Relaxed structures: Fm-3m LiCl(100) on P-421m AgYTe2(001)

4 cells of LiCl(100) on 1 of AgYTe2(001), with [01-1] along [100]; the film is strained by −0.9% and −0.9% in the plane and +0.8% along its normal. The learned potential PET-MAD placed the film on the substrate, for up to three pairs of terminations. DFT then relaxed up to 6 Å on each side of the interface, with the rest of the substrate held and the rest of the film rigid, and the same atoms of each slab alone.

The interface (10 Ag, 32 Cl, 32 Li, 20 Te and 10 Y atoms), relaxed in r2SCAN+rVV10:
104
Lattice="7.1244 0 0 0 7.1244 0 0 0 56" pbc="T T F"
Te 2.019 1.553 6.935
Te 5.11 5.587 6.934
Y 7.122 3.567 7.794
Ag 0.001 0.004 8.296
Ag 3.559 3.57 8.288
Y 3.564 0.001 9.099
Te 5.609 2.054 9.764
Te 1.514 5.077 9.765
Te 2.12 1.442 11.631
Te 5.004 5.682 11.631
Y 0 3.562 12.017
Ag 0 0 12.955
Ag 3.562 3.562 12.955
Y 3.562 0 13.892
Te 5.682 2.12 14.279
Te 1.442 5.004 14.279
Te 2.12 1.442 16.265
Te 5.004 5.682 16.265
Y 0 3.562 16.651
Ag 0 0 17.589
Ag 3.562 3.562 17.589
Y 3.562 0 18.526
Te 5.682 2.12 18.913
Te 1.442 5.004 18.913
Te 2.12 1.442 20.898
Te 5.004 5.682 20.898
Y 0 3.562 21.285
Ag 0 0 22.222
Ag 3.562 3.562 22.222
Y 3.562 0 23.16
Te 5.684 2.12 23.55
Te 1.442 5.002 23.55
Te 2.105 1.457 25.506
Te 5.023 5.663 25.503
Y 0.002 3.56 25.965
Ag 3.567 3.56 26.866
Ag 0.003 7.119 26.867
Y 3.565 7.12 27.634
Te 5.657 2.087 28.145
Te 1.473 5.027 28.146
Cl 3.571 7.112 30.497
Li 5.413 1.822 31.028
Li 1.733 5.266 31.029
Cl 3.574 3.548 31.166
Cl 0.009 7.105 31.166
Li 1.737 1.818 31.26
Cl 0.015 3.541 31.314
Li 5.417 5.263 31.258
Li 3.575 3.541 33.628
Li 0.012 7.103 33.628
Cl 1.826 1.728 33.724
Cl 5.323 1.727 33.712
Li 0.013 3.539 33.719
Cl 1.827 5.355 33.712
Cl 5.326 5.352 33.724
Li 3.576 7.102 33.886
Li 1.796 1.756 36.284
Li 5.358 1.756 36.284
Cl 0.015 3.537 36.284
Cl 3.577 3.537 36.284
Li 1.796 5.319 36.284
Li 5.358 5.319 36.284
Cl 0.015 7.1 36.284
Cl 3.577 7.1 36.284
Cl 1.796 1.756 38.846
Cl 5.358 1.756 38.846
Li 0.015 3.537 38.846
Li 3.577 3.537 38.846
Cl 1.796 5.319 38.846
Cl 5.358 5.319 38.846
Li 0.015 7.1 38.846
Li 3.577 7.1 38.846
Li 1.796 1.756 41.408
Li 5.358 1.756 41.408
Cl 0.015 3.537 41.408
Cl 3.577 3.537 41.408
Li 1.796 5.319 41.408
Li 5.358 5.319 41.408
Cl 0.015 7.1 41.408
Cl 3.577 7.1 41.408
Cl 1.796 1.756 43.97
Cl 5.358 1.756 43.97
Li 0.015 3.537 43.97
Li 3.577 3.537 43.97
Cl 1.796 5.319 43.97
Cl 5.358 5.319 43.97
Li 0.015 7.1 43.97
Li 3.577 7.1 43.97
Cl 0.015 3.535 46.504
Cl 3.577 3.535 46.504
Cl 0.015 7.097 46.504
Cl 3.577 7.097 46.504
Li 1.804 1.762 46.571
Li 5.366 1.762 46.571
Li 1.804 5.324 46.571
Li 5.366 5.324 46.571
Li 0.017 3.54 48.944
Li 3.579 3.54 48.944
Li 0.017 7.102 48.944
Li 3.579 7.102 48.944
Cl 1.799 1.754 49.123
Cl 5.361 1.754 49.123
Cl 1.799 5.316 49.123
Cl 5.361 5.316 49.123

The strained slab of Fm-3m LiCl(100) alone (32 Cl and 32 Li atoms), relaxed in r2SCAN+rVV10:
64
Lattice="7.1244 0 0 0 7.1244 0 0 0 32" pbc="T T F"
Cl 0.03 3.527 7.006
Cl 3.593 3.524 7.005
Cl 0.017 7.09 7.005
Cl 3.58 7.086 7.004
Li 5.37 1.747 7.194
Li 1.804 1.753 7.195
Li 1.805 5.314 7.194
Li 5.365 5.311 7.195
Li 0.027 3.53 9.544
Li 3.589 3.528 9.543
Li 0.022 7.09 9.546
Li 3.582 7.092 9.545
Cl 1.806 1.746 9.623
Cl 5.367 1.748 9.622
Cl 1.804 5.308 9.624
Cl 5.368 5.309 9.623
Li 1.804 1.748 12.157
Li 5.366 1.748 12.157
Cl 0.023 3.53 12.157
Cl 3.585 3.53 12.157
Li 1.804 5.311 12.157
Li 5.366 5.311 12.157
Cl 0.023 7.092 12.157
Cl 3.585 7.092 12.157
Cl 1.804 1.748 14.719
Cl 5.366 1.748 14.719
Li 0.023 3.53 14.719
Li 3.585 3.53 14.719
Cl 1.804 5.311 14.719
Cl 5.366 5.311 14.719
Li 0.023 7.092 14.719
Li 3.585 7.092 14.719
Li 1.804 1.748 17.281
Li 5.366 1.748 17.281
Cl 0.023 3.53 17.281
Cl 3.585 3.53 17.281
Li 1.804 5.311 17.281
Li 5.366 5.311 17.281
Cl 0.023 7.092 17.281
Cl 3.585 7.092 17.281
Cl 1.804 1.748 19.843
Cl 5.366 1.748 19.843
Li 0.023 3.53 19.843
Li 3.585 3.53 19.843
Cl 1.804 5.311 19.843
Cl 5.366 5.311 19.843
Li 0.023 7.092 19.843
Li 3.585 7.092 19.843
Li 1.812 1.754 22.444
Li 5.374 1.754 22.444
Cl 0.023 3.527 22.377
Cl 3.585 3.527 22.377
Li 1.812 5.316 22.444
Li 5.374 5.316 22.444
Cl 0.023 7.09 22.377
Cl 3.585 7.09 22.377
Li 0.026 3.532 24.817
Li 3.588 3.532 24.817
Li 0.026 7.094 24.817
Li 3.588 7.094 24.817
Cl 1.807 1.746 24.996
Cl 5.369 1.746 24.996
Cl 1.807 5.308 24.996
Cl 5.369 5.308 24.996
